Relaxed structures from a DFT study of the step C2H2(g) → C2H2* (at the two atoms of one dimer (bare Si and bare Si)) on otherwise H-covered 3C-SiC(001)-2×1

They can include metastable forms, forms that only their symmetry keeps from distorting, and reference structures, such as a clean host or a free molecule. Many lattices were held, and may come from another functional. Learned potentials proposed many of the starting structures, and made any amorphous part.

A slab (48 C, 30 H and 64 Si atoms), relaxed in r2SCAN+rVV10 with the first 48 atoms held:
142
Lattice="12.311 0 0 0 12.311 0 0 0 19" pbc="T T F"
H 1.539 1.739 4.75
H 4.617 1.739 4.75
H 7.694 1.739 4.75
H 10.772 1.739 4.75
H 1.539 4.416 4.75
H 4.617 4.416 4.75
H 7.694 4.416 4.75
H 10.772 4.416 4.75
H 1.539 7.895 4.75
H 4.617 7.895 4.75
H 7.694 7.895 4.75
H 10.772 7.895 4.75
H 1.539 10.572 4.75
H 4.617 10.572 4.75
H 7.694 10.572 4.75
H 10.772 10.572 4.75
Si 1.539 1.21 6.143
Si 4.617 1.21 6.143
Si 7.694 1.21 6.143
Si 10.772 1.21 6.143
Si 1.539 4.946 6.143
Si 4.617 4.946 6.143
Si 7.694 4.946 6.143
Si 10.772 4.946 6.143
Si 1.539 7.365 6.143
Si 4.617 7.365 6.143
Si 7.694 7.365 6.143
Si 10.772 7.365 6.143
Si 1.539 11.101 6.143
Si 4.617 11.101 6.143
Si 7.694 11.101 6.143
Si 10.772 11.101 6.143
C 0 1.539 7.149
C 3.078 1.539 7.149
C 6.156 1.539 7.149
C 9.233 1.539 7.149
C 0 4.617 7.149
C 3.078 4.617 7.149
C 6.156 4.617 7.149
C 9.233 4.617 7.149
C 0 7.694 7.149
C 3.078 7.694 7.149
C 6.156 7.694 7.149
C 9.233 7.694 7.149
C 0 10.772 7.149
C 3.078 10.772 7.149
C 6.156 10.772 7.149
C 9.233 10.772 7.149
Si 3.09 3.078 8.208
Si 6.143 3.078 8.208
Si 9.246 3.077 8.204
Si 12.302 3.077 8.206
Si 3.09 9.233 8.208
Si 6.143 9.233 8.208
Si 9.246 9.234 8.204
Si 12.302 9.234 8.206
Si 3.089 0 8.277
Si 6.142 0 8.278
Si 9.244 0 8.276
Si 12.298 0 8.278
Si 3.09 6.156 8.279
Si 6.135 6.156 8.277
Si 9.241 6.156 8.275
Si 12.3 6.156 8.275
C 1.539 0 9.326
C 7.695 0 9.324
C 1.54 3.079 9.285
C 4.615 3.08 9.341
C 7.702 3.075 9.282
C 10.772 3.075 9.332
C 1.538 6.156 9.326
C 7.689 6.156 9.325
C 1.54 9.233 9.285
C 4.615 9.231 9.341
C 7.702 9.236 9.282
C 10.772 9.236 9.332
C 4.614 0 9.378
C 10.77 0 9.378
C 4.612 6.156 9.384
C 10.768 6.156 9.374
Si 1.538 1.552 10.374
Si 7.691 1.55 10.373
Si 1.539 4.605 10.375
Si 7.647 4.602 10.371
Si 1.539 7.706 10.375
Si 7.647 7.709 10.371
Si 1.538 10.759 10.374
Si 7.691 10.761 10.373
Si 4.614 1.551 10.469
Si 10.77 1.551 10.468
Si 4.615 4.607 10.483
Si 10.78 4.601 10.454
Si 4.615 7.704 10.483
Si 10.78 7.71 10.454
Si 4.615 10.76 10.469
Si 10.77 10.76 10.468
C 0.017 1.545 11.509
C 3.055 1.547 11.512
C 6.174 1.542 11.507
C 9.21 1.547 11.509
C 0.015 4.607 11.501
C 3.047 4.616 11.523
C 6.172 4.602 11.515
C 9.23 4.6 11.514
C 0.015 7.704 11.501
C 3.047 7.695 11.523
C 6.173 7.709 11.515
C 9.23 7.711 11.514
C 0.017 10.766 11.509
C 3.055 10.764 11.512
C 6.174 10.769 11.507
C 9.21 10.764 11.509
Si 8.636 6.156 12.274
Si 0.346 0 12.538
Si 2.727 0 12.54
Si 6.501 0 12.537
Si 8.881 0 12.538
Si 0.311 6.156 12.53
Si 0.345 3.077 12.552
Si 2.725 3.078 12.56
Si 6.484 3.077 12.555
Si 8.864 3.067 12.564
Si 2.713 6.156 12.564
Si 0.345 9.234 12.552
Si 2.725 9.233 12.56
Si 6.484 9.234 12.555
Si 8.864 9.244 12.564
Si 6.316 6.156 12.751
H 3.434 0 13.845
H 5.794 0 13.842
H 9.594 0 13.841
H 11.948 0 13.843
H 11.932 3.082 13.849
H 11.806 6.155 13.782
H 11.932 9.229 13.849
H 3.435 3.073 13.863
H 5.784 3.072 13.863
H 9.596 3.069 13.853
H 3.384 6.156 13.886
H 3.435 9.237 13.863
H 5.784 9.239 13.863
H 9.596 9.242 13.853

A slab (48 C, 30 H and 64 Si atoms), relaxed in rev-vdW-DF2 with the first 48 atoms held:
142
Lattice="12.311 0 0 0 12.311 0 0 0 19" pbc="T T F"
H 1.539 1.739 4.75
H 4.617 1.739 4.75
H 7.694 1.739 4.75
H 10.772 1.739 4.75
H 1.539 4.416 4.75
H 4.617 4.416 4.75
H 7.694 4.416 4.75
H 10.772 4.416 4.75
H 1.539 7.895 4.75
H 4.617 7.895 4.75
H 7.694 7.895 4.75
H 10.772 7.895 4.75
H 1.539 10.572 4.75
H 4.617 10.572 4.75
H 7.694 10.572 4.75
H 10.772 10.572 4.75
Si 1.539 1.21 6.143
Si 4.617 1.21 6.143
Si 7.694 1.21 6.143
Si 10.772 1.21 6.143
Si 1.539 4.946 6.143
Si 4.617 4.946 6.143
Si 7.694 4.946 6.143
Si 10.772 4.946 6.143
Si 1.539 7.365 6.143
Si 4.617 7.365 6.143
Si 7.694 7.365 6.143
Si 10.772 7.365 6.143
Si 1.539 11.101 6.143
Si 4.617 11.101 6.143
Si 7.694 11.101 6.143
Si 10.772 11.101 6.143
C 0 1.539 7.149
C 3.078 1.539 7.149
C 6.156 1.539 7.149
C 9.233 1.539 7.149
C 0 4.617 7.149
C 3.078 4.617 7.149
C 6.156 4.617 7.149
C 9.233 4.617 7.149
C 0 7.694 7.149
C 3.078 7.694 7.149
C 6.156 7.694 7.149
C 9.233 7.694 7.149
C 0 10.772 7.149
C 3.078 10.772 7.149
C 6.156 10.772 7.149
C 9.233 10.772 7.149
Si 3.091 3.079 8.219
Si 6.143 3.079 8.219
Si 9.246 3.077 8.215
Si 12.302 3.077 8.216
Si 3.091 9.232 8.219
Si 6.143 9.232 8.219
Si 9.246 9.234 8.215
Si 12.302 9.234 8.216
Si 3.09 0 8.289
Si 6.142 0 8.289
Si 9.245 0 8.288
Si 12.298 0 8.289
Si 3.09 6.156 8.291
Si 6.135 6.156 8.288
Si 9.241 6.156 8.286
Si 12.3 6.156 8.286
C 1.539 0 9.345
C 7.694 0 9.344
C 1.54 3.079 9.304
C 7.701 3.076 9.301
C 10.773 3.075 9.35
C 1.538 6.155 9.345
C 7.689 6.155 9.342
C 1.54 9.232 9.304
C 7.701 9.235 9.301
C 10.773 9.236 9.35
C 4.615 0 9.398
C 10.771 0 9.398
C 4.616 3.081 9.361
C 4.613 6.155 9.403
C 10.77 6.156 9.392
C 4.616 9.23 9.361
Si 1.539 1.553 10.402
Si 7.692 1.551 10.401
Si 1.54 4.604 10.403
Si 7.65 4.604 10.397
Si 1.54 7.707 10.403
Si 7.65 7.707 10.397
Si 1.539 10.758 10.401
Si 7.692 10.76 10.401
Si 4.616 1.552 10.496
Si 10.771 1.552 10.494
Si 4.618 4.609 10.511
Si 10.778 4.602 10.478
Si 4.618 7.702 10.511
Si 10.778 7.709 10.478
Si 4.616 10.759 10.496
Si 10.771 10.759 10.494
C 0.018 1.545 11.544
C 3.058 1.547 11.548
C 6.174 1.543 11.544
C 9.213 1.548 11.545
C 0.013 4.606 11.536
C 9.229 4.605 11.546
C 0.013 7.705 11.536
C 9.229 7.706 11.546
C 0.018 10.766 11.544
C 3.057 10.764 11.548
C 6.174 10.768 11.544
C 9.213 10.763 11.545
C 3.05 4.616 11.56
C 6.177 4.611 11.555
C 3.05 7.695 11.56
C 6.177 7.699 11.555
Si 8.639 6.155 12.35
Si 0.346 0 12.583
Si 2.73 0 12.585
Si 6.501 0 12.583
Si 8.885 0 12.584
Si 0.343 3.078 12.598
Si 2.728 3.077 12.607
Si 6.484 3.081 12.6
Si 8.868 3.071 12.607
Si 0.304 6.156 12.573
Si 2.713 6.156 12.611
Si 0.343 9.233 12.598
Si 2.728 9.234 12.607
Si 6.484 9.23 12.6
Si 8.868 9.24 12.607
Si 6.27 6.155 12.825
H 11.778 6.156 13.828
H 3.448 0 13.899
H 5.783 0 13.897
H 9.608 0 13.895
H 11.936 0 13.895
H 3.448 3.073 13.918
H 5.774 3.077 13.917
H 9.611 3.071 13.904
H 11.919 3.083 13.902
H 3.39 6.155 13.943
H 3.448 9.238 13.918
H 5.774 9.234 13.917
H 9.611 9.24 13.904
H 11.919 9.228 13.902

A slab (48 C, 30 H and 64 Si atoms), relaxed in PBEsol with the first 48 atoms held:
142
Lattice="12.311 0 0 0 12.311 0 0 0 19" pbc="T T F"
H 1.539 1.739 4.75
H 4.617 1.739 4.75
H 7.694 1.739 4.75
H 10.772 1.739 4.75
H 1.539 4.416 4.75
H 4.617 4.416 4.75
H 7.694 4.416 4.75
H 10.772 4.416 4.75
H 1.539 7.895 4.75
H 4.617 7.895 4.75
H 7.694 7.895 4.75
H 10.772 7.895 4.75
H 1.539 10.572 4.75
H 4.617 10.572 4.75
H 7.694 10.572 4.75
H 10.772 10.572 4.75
Si 1.539 1.21 6.143
Si 4.617 1.21 6.143
Si 7.694 1.21 6.143
Si 10.772 1.21 6.143
Si 1.539 4.946 6.143
Si 4.617 4.946 6.143
Si 7.694 4.946 6.143
Si 10.772 4.946 6.143
Si 1.539 7.365 6.143
Si 4.617 7.365 6.143
Si 7.694 7.365 6.143
Si 10.772 7.365 6.143
Si 1.539 11.101 6.143
Si 4.617 11.101 6.143
Si 7.694 11.101 6.143
Si 10.772 11.101 6.143
C 0 1.539 7.149
C 3.078 1.539 7.149
C 6.156 1.539 7.149
C 9.233 1.539 7.149
C 0 4.617 7.149
C 3.078 4.617 7.149
C 6.156 4.617 7.149
C 9.233 4.617 7.149
C 0 7.694 7.149
C 3.078 7.694 7.149
C 6.156 7.694 7.149
C 9.233 7.694 7.149
C 0 10.772 7.149
C 3.078 10.772 7.149
C 6.156 10.772 7.149
C 9.233 10.772 7.149
Si 3.091 3.078 8.213
Si 6.143 3.078 8.212
Si 9.247 3.077 8.208
Si 12.302 3.077 8.211
Si 3.091 9.233 8.213
Si 6.143 9.233 8.212
Si 9.247 9.234 8.208
Si 12.302 9.234 8.211
Si 3.09 0 8.278
Si 6.142 0 8.279
Si 9.244 0 8.278
Si 12.298 0 8.279
Si 3.09 6.156 8.28
Si 6.135 6.156 8.278
Si 9.242 6.156 8.276
Si 12.3 6.156 8.276
C 1.538 0 9.331
C 7.694 0 9.329
C 1.54 3.079 9.29
C 4.617 3.08 9.346
C 7.702 3.074 9.286
C 10.773 3.076 9.338
C 1.538 6.155 9.331
C 7.69 6.156 9.328
C 1.54 9.232 9.29
C 4.617 9.231 9.346
C 7.702 9.237 9.286
C 10.773 9.235 9.338
C 4.615 0 9.383
C 10.771 0 9.383
C 4.613 6.156 9.387
C 10.77 6.156 9.379
Si 1.539 1.552 10.383
Si 7.692 1.55 10.383
Si 1.54 4.605 10.385
Si 7.65 4.601 10.376
Si 1.54 7.706 10.385
Si 7.65 7.71 10.376
Si 1.539 10.759 10.383
Si 7.692 10.761 10.383
Si 4.616 1.551 10.474
Si 10.771 1.551 10.473
Si 4.617 4.608 10.486
Si 10.779 4.603 10.46
Si 4.617 7.703 10.486
Si 10.779 7.708 10.46
Si 4.616 10.76 10.474
Si 10.771 10.76 10.473
C 0.017 1.545 11.518
C 3.058 1.546 11.521
C 6.173 1.543 11.519
C 9.213 1.547 11.518
C 0.015 4.607 11.513
C 3.052 4.615 11.531
C 6.174 4.61 11.525
C 9.228 4.602 11.522
C 0.015 7.704 11.513
C 3.052 7.696 11.531
C 6.174 7.701 11.525
C 9.228 7.709 11.522
C 0.017 10.766 11.518
C 3.058 10.765 11.521
C 6.173 10.768 11.519
C 9.213 10.764 11.518
Si 8.617 6.156 12.291
Si 0.346 0 12.549
Si 6.501 0 12.549
Si 8.885 0 12.549
Si 0.317 6.156 12.542
Si 2.73 0 12.55
Si 0.345 3.078 12.564
Si 2.729 3.078 12.571
Si 6.482 3.082 12.565
Si 8.865 3.069 12.572
Si 2.721 6.155 12.573
Si 0.345 9.233 12.564
Si 2.729 9.233 12.571
Si 6.482 9.229 12.565
Si 8.865 9.242 12.572
Si 6.282 6.156 12.768
H 11.815 6.156 13.812
H 3.45 0 13.866
H 5.781 0 13.865
H 9.61 0 13.862
H 11.935 0 13.864
H 3.452 3.074 13.884
H 5.771 3.088 13.886
H 9.612 3.067 13.871
H 11.918 3.082 13.871
H 3.41 6.155 13.903
H 3.452 9.237 13.884
H 5.771 9.223 13.886
H 9.612 9.244 13.871
H 11.918 9.229 13.871

A slab (50 C, 32 H and 64 Si atoms), relaxed in r2SCAN+rVV10 with the first 48 atoms held:
146
Lattice="12.311 0 0 0 12.311 0 0 0 20" pbc="T T F"
H 1.539 1.739 4.75
H 4.617 1.739 4.75
H 7.694 1.739 4.75
H 10.772 1.739 4.75
H 1.539 4.416 4.75
H 4.617 4.416 4.75
H 7.694 4.416 4.75
H 10.772 4.416 4.75
H 1.539 7.895 4.75
H 4.617 7.895 4.75
H 7.694 7.895 4.75
H 10.772 7.895 4.75
H 1.539 10.572 4.75
H 4.617 10.572 4.75
H 7.694 10.572 4.75
H 10.772 10.572 4.75
Si 1.539 1.21 6.143
Si 4.617 1.21 6.143
Si 7.694 1.21 6.143
Si 10.772 1.21 6.143
Si 1.539 4.946 6.143
Si 4.617 4.946 6.143
Si 7.694 4.946 6.143
Si 10.772 4.946 6.143
Si 1.539 7.365 6.143
Si 4.617 7.365 6.143
Si 7.694 7.365 6.143
Si 10.772 7.365 6.143
Si 1.539 11.101 6.143
Si 4.617 11.101 6.143
Si 7.694 11.101 6.143
Si 10.772 11.101 6.143
C 0 1.539 7.149
C 3.078 1.539 7.149
C 6.156 1.539 7.149
C 9.233 1.539 7.149
C 0 4.617 7.149
C 3.078 4.617 7.149
C 6.156 4.617 7.149
C 9.233 4.617 7.149
C 0 7.694 7.149
C 3.078 7.694 7.149
C 6.156 7.694 7.149
C 9.233 7.694 7.149
C 0 10.772 7.149
C 3.078 10.772 7.149
C 6.156 10.772 7.149
C 9.233 10.772 7.149
Si 3.088 3.076 8.202
Si 6.145 3.078 8.207
Si 9.243 3.078 8.207
Si 12.3 3.076 8.202
Si 3.088 9.235 8.202
Si 6.145 9.233 8.207
Si 9.243 9.233 8.207
Si 12.3 9.235 8.202
Si 3.09 0 8.275
Si 6.144 0 8.276
Si 9.244 0 8.275
Si 12.298 0 8.275
Si 3.091 6.155 8.274
Si 6.145 6.156 8.283
Si 9.244 6.156 8.282
Si 12.299 6.156 8.274
C 1.539 0 9.324
C 7.694 0 9.323
C 1.539 3.077 9.28
C 4.611 3.074 9.329
C 7.695 3.082 9.287
C 10.776 3.074 9.329
C 1.54 6.156 9.32
C 7.695 6.156 9.343
C 1.539 9.234 9.28
C 4.611 9.237 9.329
C 7.695 9.229 9.287
C 10.776 9.237 9.329
C 4.615 0 9.375
C 10.771 0 9.375
C 4.614 6.156 9.38
C 10.774 6.155 9.379
Si 1.538 1.552 10.369
Si 7.693 1.553 10.37
Si 1.539 4.604 10.365
Si 7.695 4.604 10.398
Si 1.539 7.707 10.365
Si 7.695 7.707 10.398
Si 1.538 10.759 10.369
Si 7.693 10.758 10.37
Si 4.616 1.55 10.464
Si 10.77 1.55 10.463
Si 4.602 4.594 10.459
Si 10.787 4.594 10.459
Si 4.602 7.717 10.459
Si 10.787 7.717 10.459
Si 4.616 10.761 10.464
Si 10.77 10.761 10.463
C 0.018 1.546 11.505
C 3.056 1.546 11.506
C 6.173 1.543 11.505
C 9.212 1.543 11.505
C 0.029 4.61 11.503
C 3.048 4.61 11.504
C 6.139 4.582 11.512
C 9.252 4.582 11.512
C 0.029 7.701 11.503
C 3.048 7.701 11.504
C 6.139 7.729 11.512
C 9.252 7.729 11.512
C 0.018 10.765 11.505
C 3.056 10.765 11.506
C 6.173 10.768 11.505
C 9.212 10.768 11.505
Si 6.553 6.156 12.437
Si 8.839 6.156 12.436
Si 0.347 0 12.534
Si 2.728 0 12.534
Si 6.502 0 12.533
Si 8.884 0 12.533
Si 0.349 3.077 12.549
Si 2.727 3.077 12.55
Si 0.336 6.156 12.534
Si 2.742 6.156 12.534
Si 0.349 9.234 12.549
Si 2.727 9.234 12.55
Si 6.503 3.065 12.561
Si 8.885 3.064 12.561
Si 6.503 9.246 12.561
Si 8.885 9.247 12.561
H 3.435 0 13.84
H 5.793 0 13.838
H 9.592 0 13.838
H 11.95 0 13.839
H 3.448 3.084 13.848
H 11.938 3.085 13.847
H 3.523 6.156 13.805
H 11.865 6.156 13.805
H 3.448 9.227 13.848
H 11.938 9.226 13.847
H 5.797 3.049 13.867
H 9.59 3.048 13.868
H 5.797 9.262 13.867
H 9.59 9.263 13.868
C 7.018 6.155 14.279
C 8.378 6.156 14.279
H 6.429 6.156 15.2
H 8.967 6.155 15.198

A slab (50 C, 32 H and 64 Si atoms), relaxed in rev-vdW-DF2 with the first 48 atoms held:
146
Lattice="12.311 0 0 0 12.311 0 0 0 20" pbc="T T F"
H 1.539 1.739 4.75
H 4.617 1.739 4.75
H 7.694 1.739 4.75
H 10.772 1.739 4.75
H 1.539 4.416 4.75
H 4.617 4.416 4.75
H 7.694 4.416 4.75
H 10.772 4.416 4.75
H 1.539 7.895 4.75
H 4.617 7.895 4.75
H 7.694 7.895 4.75
H 10.772 7.895 4.75
H 1.539 10.572 4.75
H 4.617 10.572 4.75
H 7.694 10.572 4.75
H 10.772 10.572 4.75
Si 1.539 1.21 6.143
Si 4.617 1.21 6.143
Si 7.694 1.21 6.143
Si 10.772 1.21 6.143
Si 1.539 4.946 6.143
Si 4.617 4.946 6.143
Si 7.694 4.946 6.143
Si 10.772 4.946 6.143
Si 1.539 7.365 6.143
Si 4.617 7.365 6.143
Si 7.694 7.365 6.143
Si 10.772 7.365 6.143
Si 1.539 11.101 6.143
Si 4.617 11.101 6.143
Si 7.694 11.101 6.143
Si 10.772 11.101 6.143
C 0 1.539 7.149
C 3.078 1.539 7.149
C 6.156 1.539 7.149
C 9.233 1.539 7.149
C 0 4.617 7.149
C 3.078 4.617 7.149
C 6.156 4.617 7.149
C 9.233 4.617 7.149
C 0 7.694 7.149
C 3.078 7.694 7.149
C 6.156 7.694 7.149
C 9.233 7.694 7.149
C 0 10.772 7.149
C 3.078 10.772 7.149
C 6.156 10.772 7.149
C 9.233 10.772 7.149
Si 3.089 3.076 8.214
Si 6.145 3.078 8.218
Si 9.244 3.078 8.218
Si 12.3 3.076 8.214
Si 3.089 9.235 8.214
Si 6.145 9.233 8.218
Si 9.244 9.233 8.218
Si 12.3 9.235 8.214
Si 3.09 0 8.288
Si 6.144 0 8.288
Si 9.245 0 8.288
Si 12.298 0 8.288
Si 3.091 6.156 8.286
Si 6.145 6.156 8.295
Si 9.243 6.156 8.295
Si 12.298 6.156 8.286
C 1.539 0 9.345
C 7.694 0 9.344
C 1.539 3.077 9.3
C 4.612 3.074 9.349
C 7.694 3.081 9.306
C 10.776 3.074 9.349
C 1.539 6.155 9.34
C 1.539 9.234 9.3
C 4.612 9.237 9.349
C 7.694 9.23 9.306
C 10.776 9.237 9.349
C 4.616 0 9.397
C 10.772 0 9.397
C 4.615 6.155 9.401
C 7.694 6.155 9.367
C 10.774 6.156 9.401
Si 1.539 1.553 10.399
Si 7.694 1.553 10.4
Si 1.539 4.604 10.394
Si 7.694 4.601 10.427
Si 1.539 7.707 10.394
Si 7.694 7.71 10.427
Si 1.539 10.758 10.399
Si 7.694 10.758 10.4
Si 4.617 1.551 10.492
Si 10.771 1.551 10.492
Si 4.603 4.594 10.488
Si 10.786 4.594 10.488
Si 4.602 7.717 10.488
Si 10.786 7.717 10.488
Si 4.618 10.76 10.492
Si 10.771 10.76 10.492
C 0.019 1.546 11.544
C 3.059 1.546 11.544
C 6.174 1.543 11.544
C 9.214 1.543 11.544
C 0.029 4.61 11.542
C 3.049 4.61 11.542
C 0.029 7.701 11.542
C 3.049 7.701 11.542
C 0.019 10.765 11.544
C 3.059 10.765 11.544
C 6.174 10.768 11.544
C 9.214 10.768 11.544
C 6.139 4.58 11.552
C 9.25 4.58 11.552
C 6.138 7.731 11.552
C 9.25 7.731 11.552
Si 6.545 6.155 12.489
Si 8.843 6.155 12.489
Si 0.347 0 12.583
Si 2.731 0 12.583
Si 6.502 0 12.581
Si 8.887 0 12.581
Si 0.348 3.078 12.599
Si 2.73 3.078 12.599
Si 6.502 3.064 12.612
Si 8.887 3.064 12.612
Si 0.333 6.155 12.583
Si 2.745 6.155 12.583
Si 0.348 9.233 12.599
Si 2.73 9.233 12.599
Si 6.502 9.247 12.612
Si 8.887 9.247 12.612
H 3.449 0 13.896
H 5.783 0 13.895
H 9.606 0 13.895
H 11.939 0 13.896
H 5.784 3.046 13.926
H 9.605 3.046 13.925
H 3.462 3.085 13.904
H 11.926 3.085 13.904
H 3.537 6.155 13.862
H 11.852 6.155 13.862
H 3.462 9.226 13.904
H 11.926 9.226 13.904
H 5.784 9.265 13.926
H 9.605 9.265 13.926
C 7.012 6.155 14.342
C 8.377 6.153 14.342
H 6.414 6.154 15.266
H 8.974 6.151 15.266

A slab (50 C, 32 H and 64 Si atoms), relaxed in PBEsol with the first 48 atoms held:
146
Lattice="12.311 0 0 0 12.311 0 0 0 20" pbc="T T F"
H 1.539 1.739 4.75
H 4.617 1.739 4.75
H 7.694 1.739 4.75
H 10.772 1.739 4.75
H 1.539 4.416 4.75
H 4.617 4.416 4.75
H 7.694 4.416 4.75
H 10.772 4.416 4.75
H 1.539 7.895 4.75
H 4.617 7.895 4.75
H 7.694 7.895 4.75
H 10.772 7.895 4.75
H 1.539 10.572 4.75
H 4.617 10.572 4.75
H 7.694 10.572 4.75
H 10.772 10.572 4.75
Si 1.539 1.21 6.143
Si 4.617 1.21 6.143
Si 7.694 1.21 6.143
Si 10.772 1.21 6.143
Si 1.539 4.946 6.143
Si 4.617 4.946 6.143
Si 7.694 4.946 6.143
Si 10.772 4.946 6.143
Si 1.539 7.365 6.143
Si 4.617 7.365 6.143
Si 7.694 7.365 6.143
Si 10.772 7.365 6.143
Si 1.539 11.101 6.143
Si 4.617 11.101 6.143
Si 7.694 11.101 6.143
Si 10.772 11.101 6.143
C 0 1.539 7.149
C 3.078 1.539 7.149
C 6.156 1.539 7.149
C 9.233 1.539 7.149
C 0 4.617 7.149
C 3.078 4.617 7.149
C 6.156 4.617 7.149
C 9.233 4.617 7.149
C 0 7.694 7.149
C 3.078 7.694 7.149
C 6.156 7.694 7.149
C 9.233 7.694 7.149
C 0 10.772 7.149
C 3.078 10.772 7.149
C 6.156 10.772 7.149
C 9.233 10.772 7.149
Si 3.089 3.076 8.207
Si 6.145 3.078 8.212
Si 9.243 3.078 8.212
Si 12.3 3.076 8.207
Si 3.089 9.235 8.207
Si 6.145 9.233 8.212
Si 9.243 9.233 8.212
Si 12.3 9.235 8.207
Si 3.09 0 8.277
Si 6.144 0 8.277
Si 9.245 0 8.277
Si 12.299 0 8.277
Si 3.091 6.156 8.276
Si 6.146 6.156 8.285
Si 9.243 6.156 8.285
Si 12.298 6.156 8.276
C 1.539 0 9.33
C 7.694 0 9.329
C 1.539 3.077 9.287
C 4.612 3.074 9.335
C 7.694 3.082 9.294
C 10.776 3.074 9.335
C 1.539 6.156 9.326
C 1.539 9.234 9.287
C 4.612 9.237 9.335
C 7.694 9.229 9.294
C 10.776 9.237 9.335
C 4.616 0 9.381
C 10.773 0 9.381
C 4.615 6.156 9.387
C 7.694 6.155 9.353
C 10.774 6.156 9.387
Si 1.539 1.552 10.381
Si 7.694 1.552 10.381
Si 1.539 4.604 10.376
Si 7.694 4.603 10.411
Si 1.539 7.707 10.376
Si 7.694 7.708 10.411
Si 1.539 10.759 10.381
Si 7.694 10.759 10.381
Si 4.617 1.55 10.47
Si 10.772 1.55 10.47
Si 4.602 4.594 10.467
Si 10.787 4.594 10.467
Si 4.602 7.717 10.467
Si 10.787 7.717 10.467
Si 4.617 10.761 10.47
Si 10.772 10.761 10.47
C 0.018 1.546 11.518
C 3.06 1.546 11.518
C 6.174 1.542 11.517
C 9.215 1.542 11.517
C 0.028 4.61 11.516
C 3.05 4.61 11.516
C 6.137 4.58 11.527
C 9.252 4.58 11.527
C 0.028 7.701 11.516
C 3.05 7.701 11.516
C 6.137 7.731 11.527
C 9.252 7.731 11.527
C 0.018 10.765 11.518
C 3.059 10.765 11.518
C 6.174 10.769 11.517
C 9.215 10.769 11.517
Si 0.347 0 12.548
Si 2.731 0 12.548
Si 6.502 0 12.546
Si 8.887 0 12.546
Si 0.336 6.156 12.547
Si 2.741 6.156 12.547
Si 6.545 6.155 12.454
Si 8.844 6.156 12.454
Si 0.348 3.077 12.564
Si 2.73 3.077 12.564
Si 6.502 3.062 12.577
Si 8.887 3.062 12.577
Si 0.348 9.234 12.564
Si 2.73 9.234 12.564
Si 6.502 9.249 12.577
Si 8.887 9.249 12.577
H 3.522 6.156 13.834
H 11.867 6.156 13.835
H 3.451 0 13.863
H 5.781 0 13.862
H 9.608 0 13.862
H 11.938 0 13.864
H 5.782 3.043 13.893
H 9.607 3.043 13.893
H 3.465 3.084 13.872
H 11.924 3.084 13.872
H 3.465 9.227 13.872
H 11.924 9.227 13.872
H 5.782 9.269 13.893
H 9.607 9.269 13.893
C 7.013 6.154 14.3
C 8.376 6.155 14.3
H 6.415 6.151 15.225
H 8.974 6.152 15.225
